Relaxed surfaces of Pt3Se4 (R-3m)

Miller indices refer to the conventional cell with roughly a = 3.8 Å, c = 35.6 Å. A slab's termination, or an adsorbate's site, needn't be the most stable one. Unless it was free, the lattice is the bulk crystal's, which may come from another functional.

A (0001) slab (Pt3Se4), relaxed in RPBE with the first 3 atoms held:
7
Lattice="3.7538 0 0 -1.8769 3.2509 0 0 0 23.0877" pbc="T T F"
Pt 1.877 1.084 9.861
Se 0 0 11.004
Se 0 2.167 13.39
Se 0 0 7.027
Pt 0 2.167 8.187
Pt 1.877 1.084 14.724
Se 0 0 16.048

A (0001) slab (Pt3Se4), relaxed in RPBE with the first 4 atoms held:
7
Lattice="3.7538 0 0 -1.8769 3.2509 0 0 0 23.0877" pbc="T T F"
Se 0 0 5.777
Pt 0 2.167 6.937
Pt 1.877 1.084 8.611
Se 0 0 9.754
Se 0 2.167 14.696
Pt 1.877 1.084 16.019
Se 0 0 17.341

A (0001) slab (Pt3Se4), relaxed in RPBE with the first 4 atoms held:
7
Lattice="3.7538 0 0 -1.8769 3.2509 0 0 0 23.0877" pbc="T T F"
Se 0 0 5.789
Pt 1.877 1.084 7.114
Se 0 2.167 8.448
Se 0 0 10.833
Pt 1.877 1.084 12.021
Pt 0 2.167 13.686
Se 0 0 14.841

A (0001) slab with O added as an adsorbate (OPt9Se12), relaxed in RPBE with the first 12 atoms held:
22
Lattice="0 6.5018 0 -5.6307 3.2509 0 0 0 23.0877" pbc="T T F"
Se 0 0 5.789
Se -1.877 3.251 5.789
Se -3.754 6.502 5.789
Pt -1.877 1.084 7.114
Pt -3.754 4.335 7.114
Pt 0 4.335 7.114
Se -3.754 2.167 8.448
Se 0 2.167 8.448
Se -1.877 5.418 8.448
Se 0 0 10.833
Se -1.877 3.251 10.833
Se -3.754 6.502 10.833
Pt -1.87 1.079 12.019
Pt -3.761 4.33 12.018
Pt 0 4.343 12.018
Pt -3.726 2.151 13.688
Pt -5.63 5.449 13.688
Pt -1.903 5.402 13.688
Se 0 0 14.801
Se -1.876 3.251 14.874
Se -3.753 6.502 14.874
O -5.625 3.248 16.462

A (0001) slab with O added as an adsorbate (OPt9Se12), relaxed in RPBE with the first 12 atoms held:
22
Lattice="0 6.5018 0 -5.6307 3.2509 0 0 0 23.0877" pbc="T T F"
Se 0 0 5.777
Se -1.877 3.251 5.777
Se -3.754 6.502 5.777
Pt -3.754 2.167 6.937
Pt 0 2.167 6.937
Pt -1.877 5.418 6.937
Pt -1.877 1.084 8.611
Pt -3.754 4.335 8.611
Pt 0 4.335 8.611
Se 0 0 9.754
Se -1.877 3.251 9.754
Se -3.754 6.502 9.754
Se 0 2.141 14.698
Se -3.777 2.181 14.698
Se -1.854 5.432 14.698
Pt -1.898 1.096 16.043
Pt -3.732 4.347 16.044
Pt 0 4.31 16.044
Se 0 0 17.262
Se -1.877 3.251 17.372
Se -3.754 6.502 17.372
O 0 0 18.924

A (0001) slab with OH added as an adsorbate (HOPt9Se12), relaxed in RPBE with the first 12 atoms held:
23
Lattice="0 6.5018 0 -5.6307 3.2509 0 0 0 23.0877" pbc="T T F"
Se 0 0 5.789
Se -1.877 3.251 5.789
Se -3.754 6.502 5.789
Pt -1.877 1.084 7.114
Pt -3.754 4.335 7.114
Pt 0 4.335 7.114
Se -3.754 2.167 8.448
Se 0 2.167 8.448
Se -1.877 5.418 8.448
Se 0 0 10.833
Se -1.877 3.251 10.833
Se -3.754 6.502 10.833
Pt -3.754 4.335 12.032
Pt 0 4.336 12.027
Pt -1.878 7.585 12.027
Pt -5.583 5.391 13.687
Pt -1.877 5.472 13.694
Pt -3.801 8.642 13.694
Se -1.865 3.244 14.7
Se -5.63 3.252 14.9
Se -3.754 6.501 14.9
O -1.713 3.156 16.586
H -2.503 3.612 16.936

A (0001) slab with OH added as an adsorbate (HOPt9Se12), relaxed in RPBE with the first 12 atoms held:
23
Lattice="0 6.5018 0 -5.6307 3.2509 0 0 0 23.0877" pbc="T T F"
Se 0 0 5.777
Se -1.877 3.251 5.777
Se -3.754 6.502 5.777
Pt -3.754 2.167 6.937
Pt 0 2.167 6.937
Pt -1.877 5.418 6.937
Pt -1.877 1.084 8.611
Pt -3.754 4.335 8.611
Pt 0 4.335 8.611
Se 0 0 9.754
Se -1.877 3.251 9.754
Se -3.754 6.502 9.754
Se -1.865 5.517 14.622
Se -0.044 2.199 14.681
Se -3.85 2.263 14.65
Pt -1.962 1.153 15.99
Pt -3.763 4.414 15.99
Pt -0.056 4.373 16.002
Se -1.928 3.301 17.319
Se -0.079 6.54 17.284
Se -3.811 6.559 17.32
O -0.309 6.068 19.148
H -0.388 0.42 19.616

A (0001) slab with H added as an adsorbate (HPt9Se12), relaxed in RPBE with the first 12 atoms held:
22
Lattice="0 6.5018 0 -5.6307 3.2509 0 0 0 23.0877" pbc="T T F"
Se 0 0 5.789
Se -1.877 3.251 5.789
Se -3.754 6.502 5.789
Pt -1.877 1.084 7.114
Pt -3.754 4.335 7.114
Pt 0 4.335 7.114
Se -3.754 2.167 8.448
Se 0 2.167 8.448
Se -1.877 5.418 8.448
Se 0 0 10.833
Se -1.877 3.251 10.833
Se -3.754 6.502 10.833
Pt -1.913 1.104 12.03
Pt -3.738 4.339 12.058
Pt -5.627 7.569 12.058
H -1.125 0.65 13.456
Pt -3.761 2.171 13.733
Pt -5.602 5.408 13.747
Pt -1.854 5.399 13.747
Se -1.871 3.257 14.906
Se -3.756 6.494 14.906
Se -5.532 3.194 15.082

A (0001) slab with H added as an adsorbate (HPt9Se12), relaxed in RPBE with the first 12 atoms held:
22
Lattice="0 6.5018 0 -5.6307 3.2509 0 0 0 23.0877" pbc="T T F"
Se 0 0 5.789
Se -1.877 3.251 5.789
Se -3.754 6.502 5.789
Pt -1.877 1.084 7.114
Pt -3.754 4.335 7.114
Pt 0 4.335 7.114
Se -3.754 2.167 8.448
Se 0 2.167 8.448
Se -1.877 5.418 8.448
Se 0 0 10.833
Se -1.877 3.251 10.833
Se -3.754 6.502 10.833
Pt -1.88 1.085 12.025
Pt -3.751 4.336 12.025
Pt 0 4.331 12.025
Pt -3.698 2.135 13.68
Pt 0 2.232 13.68
Pt -1.933 5.386 13.68
Se 0 0 14.741
Se -1.877 3.251 14.89
Se -3.754 6.502 14.89
H 0 0 16.26

A (0001) slab (Pt3Se4), relaxed in RPBE with the first 4 atoms held:
7
Lattice="3.7425 0 0 -1.8713 3.2411 0 0 0 23.2823" pbc="T T F"
Se 0 0 5.81
Pt 0 2.161 7.142
Se 1.871 1.08 8.478
Se 0 0 10.977
Pt 0 2.161 12.164
Pt 1.871 1.08 13.837
Se 0 0 15

A (0001) slab (Pt3Se4), relaxed in RPBE with the first 4 atoms held:
7
Lattice="3.7425 0 0 -1.8713 3.2411 0 0 0 23.2823" pbc="T T F"
Se 0 0 5.801
Pt 1.871 1.08 6.968
Pt 0 2.161 8.649
Se 0 0 9.806
Se 1.871 1.08 14.64
Pt 0 2.161 15.968
Se 0 0 17.297

A (0001) slab with O added as an adsorbate (OPt9Se12), relaxed in RPBE with the first 12 atoms held:
22
Lattice="0 6.4823 0 -5.6138 3.2411 0 0 0 23.2823" pbc="T T F"
Se 0 0 5.81
Se -1.871 3.241 5.81
Se -3.743 6.482 5.81
Pt -3.743 2.161 7.142
Pt 0 2.161 7.142
Pt -1.871 5.402 7.142
Se -1.871 1.08 8.478
Se -3.743 4.322 8.478
Se 0 4.322 8.478
Se 0 0 10.977
Se -1.871 3.241 10.977
Se -3.743 6.482 10.977
Pt -3.749 2.165 12.162
Pt 0 2.153 12.162
Pt -1.864 5.406 12.162
Pt -1.9 1.097 13.841
Pt -3.715 4.338 13.841
Pt -0.001 4.29 13.841
Se 0 0 14.96
Se -1.871 3.242 15.037
Se -3.744 6.482 15.037
O -0.001 0.001 16.622

A (0001) slab with O added as an adsorbate (OPt9Se12), relaxed in RPBE with the first 12 atoms held:
22
Lattice="0 6.4823 0 -5.6138 3.2411 0 0 0 23.2823" pbc="T T F"
Se 0 0 5.81
Se -1.871 3.241 5.81
Se -3.743 6.482 5.81
Pt -3.743 2.161 7.142
Pt 0 2.161 7.142
Pt -1.871 5.402 7.142
Se -1.871 1.08 8.478
Se -3.743 4.322 8.478
Se 0 4.322 8.478
Se 0 0 10.977
Se -1.871 3.241 10.977
Se -3.743 6.482 10.977
Pt -3.743 2.171 12.144
Pt 0 2.155 12.171
Pt -1.871 5.396 12.171
Pt -3.743 4.219 13.833
Pt -5.581 7.562 13.83
Pt -1.904 7.562 13.83
Se -1.814 3.257 14.981
Se -0.057 6.498 14.981
Se -3.743 7.137 15.431
O -3.743 5.458 15.781

A (0001) slab with O added as an adsorbate (OPt9Se12), relaxed in RPBE with the first 12 atoms held:
22
Lattice="0 6.4823 0 -5.6138 3.2411 0 0 0 23.2823" pbc="T T F"
Se 0 0 5.801
Se -1.871 3.241 5.801
Se -3.743 6.482 5.801
Pt -1.871 1.08 6.968
Pt -3.743 4.322 6.968
Pt 0 4.322 6.968
Pt -3.743 2.161 8.649
Pt 0 2.161 8.649
Pt -1.871 5.402 8.649
Se 0 0 9.806
Se -1.871 3.241 9.806
Se -3.743 6.482 9.806
Se -1.848 1.067 14.742
Se -3.766 4.308 14.742
Se 0 4.348 14.743
Pt -3.721 2.148 16.094
Pt 0 2.185 16.094
Pt -1.893 5.389 16.094
Se 0 0 17.316
Se -1.871 3.241 17.43
Se -3.743 6.482 17.43
O 0 0 18.978

A (0001) slab with OH added as an adsorbate (HOPt9Se12), relaxed in RPBE with the first 12 atoms held:
23
Lattice="0 6.4823 0 -5.6138 3.2411 0 0 0 23.2823" pbc="T T F"
Se 0 0 5.81
Se -1.871 3.241 5.81
Se -3.743 6.482 5.81
Pt -3.743 2.161 7.142
Pt 0 2.161 7.142
Pt -1.871 5.402 7.142
Se -1.871 1.08 8.478
Se -3.743 4.322 8.478
Se 0 4.322 8.478
Se 0 0 10.977
Se -1.871 3.241 10.977
Se -3.743 6.482 10.977
Pt -0.001 2.161 12.171
Pt -1.872 5.402 12.175
Pt -3.743 8.641 12.171
Pt -1.921 1.109 13.846
Pt -3.695 4.349 13.838
Pt -0.002 4.268 13.845
Se -5.605 3.249 14.858
Se -1.873 3.242 15.063
Se -3.745 6.481 15.061
O -5.467 3.339 16.747
H -0.662 6.15 17.086
